Relaxed structures from a DFT study of AlH(acac) adsorbed on Al-terminated RuAl(100)

They can include metastable forms and reference structures, such as a clean host or a free molecule. Learned potentials proposed many of the starting structures, and made any amorphous part.

A slab (Al49C5H8O2Ru36), relaxed in rev-vdW-DF2 with the first 48 atoms held:
100
Lattice="10.7907 0 0 -4.1503 9.9606 0 0 0 27.5" pbc="T T F"
Al 0 0 6
Al 4.15 0.83 6
Al 8.3 1.66 6
Al 1.66 2.49 6
Al 5.81 3.32 6
Al -0.83 4.15 6
Al 3.32 4.98 6
Al 7.471 5.81 6
Al 0.83 6.64 6
Al 4.98 7.471 6
Al -1.66 8.3 6
Al 2.49 9.131 6
Ru 2.075 0.415 7.496
Ru 6.225 1.245 7.496
Ru -0.415 2.075 7.496
Ru 3.735 2.905 7.496
Ru 7.886 3.735 7.496
Ru 1.245 4.565 7.496
Ru 5.395 5.395 7.496
Ru -1.245 6.225 7.496
Ru 2.905 7.056 7.496
Ru 7.055 7.886 7.496
Ru 0.415 8.716 7.496
Ru 4.565 9.546 7.496
Al 0 0 8.993
Al 4.15 0.83 8.993
Al 8.3 1.66 8.993
Al 1.66 2.49 8.993
Al 5.81 3.32 8.993
Al -0.83 4.15 8.993
Al 3.32 4.98 8.993
Al 7.471 5.81 8.993
Al 0.83 6.64 8.993
Al 4.98 7.471 8.993
Al -1.66 8.3 8.993
Al 2.49 9.131 8.993
Ru 2.075 0.415 10.489
Ru 6.225 1.245 10.489
Ru -0.415 2.075 10.489
Ru 3.735 2.905 10.489
Ru 7.886 3.735 10.489
Ru 1.245 4.565 10.489
Ru 5.395 5.395 10.489
Ru -1.245 6.225 10.489
Ru 2.905 7.056 10.489
Ru 7.055 7.886 10.489
Ru 0.415 8.716 10.489
Ru 4.565 9.546 10.489
Al 10.783 0.011 11.978
Al 4.121 0.86 11.998
Al 8.312 1.644 11.978
Al 1.674 2.49 12.009
Al 5.77 3.331 11.995
Al -0.799 4.138 11.956
Al 3.327 4.95 11.999
Al 7.462 5.817 11.951
Al 0.842 6.627 11.954
Al 4.973 7.485 11.973
Al -1.664 8.309 11.956
Al 2.506 9.123 11.963
Ru 6.208 1.247 13.436
Ru 7.923 3.732 13.448
Ru 2.077 0.417 13.53
Ru 1.26 4.555 13.528
Ru 5.395 5.402 13.521
Ru -1.237 6.222 13.486
Ru 2.904 7.068 13.518
Ru 7.051 7.889 13.498
Ru 0.423 8.691 13.487
Ru -0.461 2.065 13.571
Ru 4.552 9.576 13.577
Ru 3.761 2.89 13.95
Al 7.487 5.805 14.746
Al 1.555 2.46 14.848
Al 6.014 3.364 14.832
Al -0.837 4.164 14.782
Al 3.311 5.087 14.848
Al 0.825 6.63 14.778
Al 4.985 7.483 14.79
Al -1.666 8.286 14.759
Al 2.474 9.17 14.803
Al -4.147 9.95 14.811
Al 4.186 0.65 14.884
Al 8.18 1.683 14.997
Al 4.213 2.702 16.613
O 6.057 2.99 16.648
O 4.373 0.843 16.774
C 7.186 2.051 16.926
C 5.464 0.197 17.373
C 6.702 0.761 17.433
H 0.38 8.218 17.367
H 8.504 3.689 17.457
C 8.108 2.763 17.907
H 3.445 3.329 17.867
H 7.459 0.166 17.955
C 0.919 8.89 18.059
H 8.965 2.122 18.166
H 1.793 8.36 18.458
H 7.58 3.039 18.837
H 0.228 9.112 18.89

A slab (Al49C5H8O2Ru36), relaxed in rev-vdW-DF2 with the first 48 atoms held:
100
Lattice="10.7907 0 0 -4.1503 9.9606 0 0 0 27.5" pbc="T T F"
Al 0 0 6
Al 4.15 0.83 6
Al 8.3 1.66 6
Al 1.66 2.49 6
Al 5.81 3.32 6
Al -0.83 4.15 6
Al 3.32 4.98 6
Al 7.471 5.81 6
Al 0.83 6.64 6
Al 4.98 7.471 6
Al -1.66 8.3 6
Al 2.49 9.131 6
Ru 2.075 0.415 7.496
Ru 6.225 1.245 7.496
Ru -0.415 2.075 7.496
Ru 3.735 2.905 7.496
Ru 7.886 3.735 7.496
Ru 1.245 4.565 7.496
Ru 5.395 5.395 7.496
Ru -1.245 6.225 7.496
Ru 2.905 7.056 7.496
Ru 7.055 7.886 7.496
Ru 0.415 8.716 7.496
Ru 4.565 9.546 7.496
Al 0 0 8.993
Al 4.15 0.83 8.993
Al 8.3 1.66 8.993
Al 1.66 2.49 8.993
Al 5.81 3.32 8.993
Al -0.83 4.15 8.993
Al 3.32 4.98 8.993
Al 7.471 5.81 8.993
Al 0.83 6.64 8.993
Al 4.98 7.471 8.993
Al -1.66 8.3 8.993
Al 2.49 9.131 8.993
Ru 2.075 0.415 10.489
Ru 6.225 1.245 10.489
Ru -0.415 2.075 10.489
Ru 3.735 2.905 10.489
Ru 7.886 3.735 10.489
Ru 1.245 4.565 10.489
Ru 5.395 5.395 10.489
Ru -1.245 6.225 10.489
Ru 2.905 7.056 10.489
Ru 7.055 7.886 10.489
Ru 0.415 8.716 10.489
Ru 4.565 9.546 10.489
Al 4.157 0.8 12
Al 8.292 1.666 11.951
Al 1.672 2.477 11.954
Al 5.804 3.335 11.973
Al -0.834 4.158 11.955
Al 3.336 4.973 11.963
Al 7.463 5.821 11.978
Al 0.801 6.671 11.998
Al 4.992 7.454 11.978
Al -1.647 8.3 12.009
Al 2.45 9.141 11.995
Al -4.119 9.948 11.956
Ru 2.888 7.057 13.436
Ru 4.603 9.542 13.448
Ru 2.09 0.404 13.528
Ru 6.226 1.251 13.521
Ru -0.407 2.071 13.486
Ru 3.735 2.918 13.517
Ru 7.881 3.739 13.498
Ru 1.253 4.54 13.487
Ru -1.242 6.227 13.53
Ru 5.382 5.426 13.576
Ru 7.009 7.875 13.57
Ru 0.441 8.7 13.953
Al 8.317 1.654 14.746
Al 10.784 0.013 14.782
Al 4.141 0.937 14.848
Al 1.656 2.48 14.777
Al 5.815 3.332 14.79
Al -0.837 4.136 14.758
Al 3.304 5.019 14.802
Al 7.474 5.8 14.811
Al -1.766 8.27 14.848
Al 2.695 9.174 14.833
Al 0.866 6.459 14.884
Al 4.861 7.492 14.998
Al 0.893 8.509 16.614
O 2.738 8.798 16.648
O 1.052 6.65 16.774
C 3.866 7.859 16.928
H 1.216 4.061 17.356
C 2.144 6.003 17.37
C 3.382 6.569 17.432
H 5.185 9.496 17.458
C 4.788 8.57 17.908
H 0.128 9.138 17.869
H 4.139 5.972 17.952
C 1.752 4.732 18.05
H 5.645 7.929 18.169
H 2.629 4.202 18.444
H 4.259 8.848 18.837
H 1.063 4.947 18.885

A slab (Al49C5H8O2Ru36), relaxed in rev-vdW-DF2 with the first 48 atoms held:
100
Lattice="10.7907 0 0 -4.1503 9.9606 0 0 0 27.5" pbc="T T F"
Al 0 0 6
Al 4.15 0.83 6
Al 8.3 1.66 6
Al 1.66 2.49 6
Al 5.81 3.32 6
Al -0.83 4.15 6
Al 3.32 4.98 6
Al 7.471 5.81 6
Al 0.83 6.64 6
Al 4.98 7.471 6
Al -1.66 8.3 6
Al 2.49 9.131 6
Ru 2.075 0.415 7.496
Ru 6.225 1.245 7.496
Ru -0.415 2.075 7.496
Ru 3.735 2.905 7.496
Ru 7.886 3.735 7.496
Ru 1.245 4.565 7.496
Ru 5.395 5.395 7.496
Ru -1.245 6.225 7.496
Ru 2.905 7.056 7.496
Ru 7.055 7.886 7.496
Ru 0.415 8.716 7.496
Ru 4.565 9.546 7.496
Al 0 0 8.993
Al 4.15 0.83 8.993
Al 8.3 1.66 8.993
Al 1.66 2.49 8.993
Al 5.81 3.32 8.993
Al -0.83 4.15 8.993
Al 3.32 4.98 8.993
Al 7.471 5.81 8.993
Al 0.83 6.64 8.993
Al 4.98 7.471 8.993
Al -1.66 8.3 8.993
Al 2.49 9.131 8.993
Ru 2.075 0.415 10.489
Ru 6.225 1.245 10.489
Ru -0.415 2.075 10.489
Ru 3.735 2.905 10.489
Ru 7.886 3.735 10.489
Ru 1.245 4.565 10.489
Ru 5.395 5.395 10.489
Ru -1.245 6.225 10.489
Ru 2.905 7.056 10.489
Ru 7.055 7.886 10.489
Ru 0.415 8.716 10.489
Ru 4.565 9.546 10.489
Al 10.789 0 11.964
Al 4.189 0.837 12.015
Al 8.267 1.655 12.009
Al 1.671 2.491 11.96
Al 5.819 3.291 12.01
Al -0.845 4.147 11.964
Al 3.324 4.965 11.961
Al 7.469 5.796 11.965
Al 0.829 6.647 11.958
Al 4.978 7.479 11.959
Al -1.661 8.306 11.957
Al 2.486 9.167 11.996
Ru 2.086 0.418 13.512
Ru -0.396 2.082 13.495
Ru 3.747 2.882 13.521
Ru 1.234 4.57 13.51
Ru 5.391 5.409 13.512
Ru -1.247 6.227 13.493
Ru 2.905 7.043 13.494
Ru 7.055 7.88 13.504
Ru 0.407 8.728 13.506
Ru 4.562 9.55 13.528
Ru 7.869 3.721 13.55
Ru 6.233 1.259 13.825
Al 1.679 2.497 14.778
Al -0.843 4.158 14.779
Al 3.306 4.959 14.757
Al 7.479 5.807 14.778
Al 0.818 6.657 14.772
Al 4.978 7.481 14.782
Al -1.661 8.293 14.764
Al 2.471 9.026 14.825
Al -4.132 9.957 14.768
Al 8.476 1.682 14.906
Al 5.738 3.458 14.936
Al 4.047 0.78 15.047
Al 6.467 1.363 16.405
H 8.158 1.59 16.679
O 5.775 3.04 16.816
C 4.245 0.614 17.157
H -0.543 8.498 17.258
O 5.65 0.236 17.451
H 4.326 5.187 17.517
C 4.632 3.061 17.636
H -1.85 9.685 17.582
C -0.778 9.469 17.73
C 3.911 1.934 17.789
C 4.391 4.384 18.276
H 3.032 1.991 18.44
H -0.595 9.352 18.814
H 3.46 4.375 18.858
H 5.225 4.654 18.944

A slab (Al49C5H8O2Ru36), relaxed in rev-vdW-DF2 with the first 48 atoms held:
100
Lattice="10.7907 0 0 -4.1503 9.9606 0 0 0 27.5" pbc="T T F"
Al 0 0 6
Al 4.15 0.83 6
Al 8.3 1.66 6
Al 1.66 2.49 6
Al 5.81 3.32 6
Al -0.83 4.15 6
Al 3.32 4.98 6
Al 7.471 5.81 6
Al 0.83 6.64 6
Al 4.98 7.471 6
Al -1.66 8.3 6
Al 2.49 9.131 6
Ru 2.075 0.415 7.496
Ru 6.225 1.245 7.496
Ru -0.415 2.075 7.496
Ru 3.735 2.905 7.496
Ru 7.886 3.735 7.496
Ru 1.245 4.565 7.496
Ru 5.395 5.395 7.496
Ru -1.245 6.225 7.496
Ru 2.905 7.056 7.496
Ru 7.055 7.886 7.496
Ru 0.415 8.716 7.496
Ru 4.565 9.546 7.496
Al 0 0 8.993
Al 4.15 0.83 8.993
Al 8.3 1.66 8.993
Al 1.66 2.49 8.993
Al 5.81 3.32 8.993
Al -0.83 4.15 8.993
Al 3.32 4.98 8.993
Al 7.471 5.81 8.993
Al 0.83 6.64 8.993
Al 4.98 7.471 8.993
Al -1.66 8.3 8.993
Al 2.49 9.131 8.993
Ru 2.075 0.415 10.489
Ru 6.225 1.245 10.489
Ru -0.415 2.075 10.489
Ru 3.735 2.905 10.489
Ru 7.886 3.735 10.489
Ru 1.245 4.565 10.489
Ru 5.395 5.395 10.489
Ru -1.245 6.225 10.489
Ru 2.905 7.056 10.489
Ru 7.055 7.886 10.489
Ru 0.415 8.716 10.489
Ru 4.565 9.546 10.489
Al 0.031 0.008 11.985
Al 4.122 0.83 12.008
Al 8.311 1.667 11.954
Al 1.672 2.466 12.007
Al 5.799 3.317 11.963
Al -0.826 4.141 11.954
Al 3.32 4.968 11.965
Al 7.47 5.808 11.953
Al 0.831 6.65 11.958
Al 4.98 7.467 11.951
Al -1.665 8.331 11.988
Al 2.474 9.129 11.951
Ru 6.246 1.25 13.507
Ru -0.393 2.075 13.514
Ru 7.887 3.739 13.515
Ru 1.241 4.585 13.514
Ru 5.398 5.401 13.499
Ru -1.244 6.208 13.494
Ru 2.908 7.055 13.514
Ru 7.056 7.886 13.504
Ru 0.404 8.732 13.524
Ru 4.546 9.538 13.478
Ru 3.721 2.881 13.553
Ru 2.082 0.428 13.966
Al 8.32 1.667 14.763
Al 5.806 3.334 14.766
Al -0.839 4.14 14.777
Al 3.336 4.977 14.773
Al 7.462 5.811 14.779
Al 0.833 6.66 14.774
Al 4.983 7.466 14.777
Al -1.641 8.166 14.817
Al 2.49 9.119 14.764
Al 6.494 9.93 14.806
Al 4.348 0.857 14.943
Al 1.615 2.688 14.955
Al 2.113 0.668 16.434
H 1.661 2.337 16.72
O 3.939 0.813 16.851
H 6.515 0.281 17.475
H 6.125 1.95 17.888
O -2.51 9.747 17.913
C 4.484 0.589 18.069
C 5.925 0.903 18.182
C -1.789 9.648 19.022
C 3.706 0.075 19.102
H 6.298 0.731 19.199
H -2.883 8.047 19.916
H 0.054 9.896 20.061
C -2.514 9.053 20.181
H -3.404 9.658 20.423
H -1.878 8.978 21.071

A slab (Al49C5H8O2Ru36), relaxed in rev-vdW-DF2 with the first 48 atoms held:
100
Lattice="10.7907 0 0 -4.1503 9.9606 0 0 0 27.5" pbc="T T F"
Al 0 0 6
Al 4.15 0.83 6
Al 8.3 1.66 6
Al 1.66 2.49 6
Al 5.81 3.32 6
Al -0.83 4.15 6
Al 3.32 4.98 6
Al 7.471 5.81 6
Al 0.83 6.64 6
Al 4.98 7.471 6
Al -1.66 8.3 6
Al 2.49 9.131 6
Ru 2.075 0.415 7.496
Ru 6.225 1.245 7.496
Ru -0.415 2.075 7.496
Ru 3.735 2.905 7.496
Ru 7.886 3.735 7.496
Ru 1.245 4.565 7.496
Ru 5.395 5.395 7.496
Ru -1.245 6.225 7.496
Ru 2.905 7.056 7.496
Ru 7.055 7.886 7.496
Ru 0.415 8.716 7.496
Ru 4.565 9.546 7.496
Al 0 0 8.993
Al 4.15 0.83 8.993
Al 8.3 1.66 8.993
Al 1.66 2.49 8.993
Al 5.81 3.32 8.993
Al -0.83 4.15 8.993
Al 3.32 4.98 8.993
Al 7.471 5.81 8.993
Al 0.83 6.64 8.993
Al 4.98 7.471 8.993
Al -1.66 8.3 8.993
Al 2.49 9.131 8.993
Ru 2.075 0.415 10.489
Ru 6.225 1.245 10.489
Ru -0.415 2.075 10.489
Ru 3.735 2.905 10.489
Ru 7.886 3.735 10.489
Ru 1.245 4.565 10.489
Ru 5.395 5.395 10.489
Ru -1.245 6.225 10.489
Ru 2.905 7.056 10.489
Ru 7.055 7.886 10.489
Ru 0.415 8.716 10.489
Ru 4.565 9.546 10.489
Al 4.157 0.831 11.958
Al 8.31 1.624 12.015
Al 1.647 2.484 11.963
Al 5.816 3.316 11.953
Al -0.834 4.143 11.964
Al 3.318 4.988 11.958
Al 7.473 5.819 11.969
Al 0.836 6.644 11.96
Al 4.976 7.507 12.008
Al -1.677 8.298 11.965
Al 2.526 9.136 11.995
Al 6.613 9.951 12.011
Ru 2.089 0.419 13.513
Ru 6.239 1.253 13.504
Ru -0.437 2.062 13.526
Ru 3.73 2.907 13.502
Ru 7.89 3.728 13.515
Ru 1.241 4.572 13.493
Ru 5.395 5.381 13.489
Ru -1.235 6.223 13.514
Ru 2.908 7.063 13.528
Ru 7.043 7.897 13.549
Ru 0.403 8.711 13.496
Ru 4.58 9.541 13.825
Al 4.168 0.84 14.768
Al 1.644 2.507 14.758
Al 5.804 3.318 14.762
Al -0.823 4.133 14.781
Al 3.31 4.976 14.776
Al 7.477 5.805 14.77
Al 0.841 6.64 14.787
Al -1.669 8.293 14.78
Al 2.387 9.152 14.824
Al 0.138 0.07 14.939
Al 5.003 7.297 14.904
Al 8.252 1.765 15.048
Al 4.683 9.303 16.405
H 4.908 7.612 16.677
O 10.509 0.031 16.822
C 8.079 1.563 17.157
H 6.003 2.197 17.259
O 7.701 0.157 17.446
H 1.86 1.483 17.531
C -0.264 1.174 17.643
H 7.187 3.506 17.584
C 6.973 2.434 17.731
C 9.398 1.895 17.792
C 1.055 1.414 18.288
H 9.454 2.773 18.445
H 6.856 2.25 18.815
H 1.043 2.342 18.874
H 1.325 0.577 18.953
